Crystal record: Sc3Cu4Si2 (P-62m)

This crystal was built from Sc3Zn4Si2 (P-62m; itself a constructed crystal) by replacing Zn by Cu.

Method
r2SCAN: meta-GGA DFT, gave the structure
HSE06: hybrid DFT, relaxed for itself

Computing times, on virtual CPUs of a shared AMD EPYC server
Method | k-points | One run
r2SCAN | 6×6×8 | 58 s on 1 CPU
r2SCAN+SOC | 6×6×8 | 2.9 min on 1 CPU
HSE06 | 6×6×8 | 86 s on 6 CPUs
One run is the wall time to compute the 9-atom cell from scratch, at fixed geometry with those k-points, plus any analysis of its bands, orbitals and charges, which differs between methods.

The resistivity is only the part that phonons cause in a perfect, ordered crystal, by the Boltzmann equation with harmonic phonons and no thermal expansion. In tests, half of 74 compounds measured 1.1 to 2 times r2SCAN's value, or 1.2 to 2.1 times PBEsol's, in part from their defects. A quarter measured more, carbides often several times as much, and a few about a third less than was computed. The mean over directions is the inverse of the mean conductivity, and is near a polycrystal's value. HSE06 tends to make a metal's bands too wide and its moments too large, so a GGA is often nearer to measurement.

Structure
The crystal is hexagonal (P-62m). Its primitive cell in JSON:
{"lattice_angstrom": [[6.3853, 0.0, 0.0], [-3.1927, 5.5299, 0.0], [0.0, 0.0, 3.9253]], "species": ["Si", "Si", "Sc", "Sc", "Sc", "Cu", "Cu", "Cu", "Cu"], "fractional": [[0.6667, 0.3333, 0.5], [0.3333, 0.6667, 0.5], [0.0, 0.5877, 0.0], [0.5877, 0.0, 0.0], [0.4123, 0.4123, 0.0], [0.0, 0.0, 0.0], [0.0, 0.2451, 0.5], [0.2451, 0.0, 0.5], [0.7549, 0.7549, 0.5]]}

Stability
At 0 K, r2SCAN finds no imaginary vibration in a supercell of 108 atoms.

Properties
Property | r2SCAN | HSE06
Formation energy (eV/atom) | −0.555 | −0.556
Volume per atom (Å³) | 15.40 | 15.72
Resistivity from phonons at 300 K (mean over directions), in μΩ cm | 20.7 | n/a

It has no band gap in r2SCAN. It has none in HSE06 either.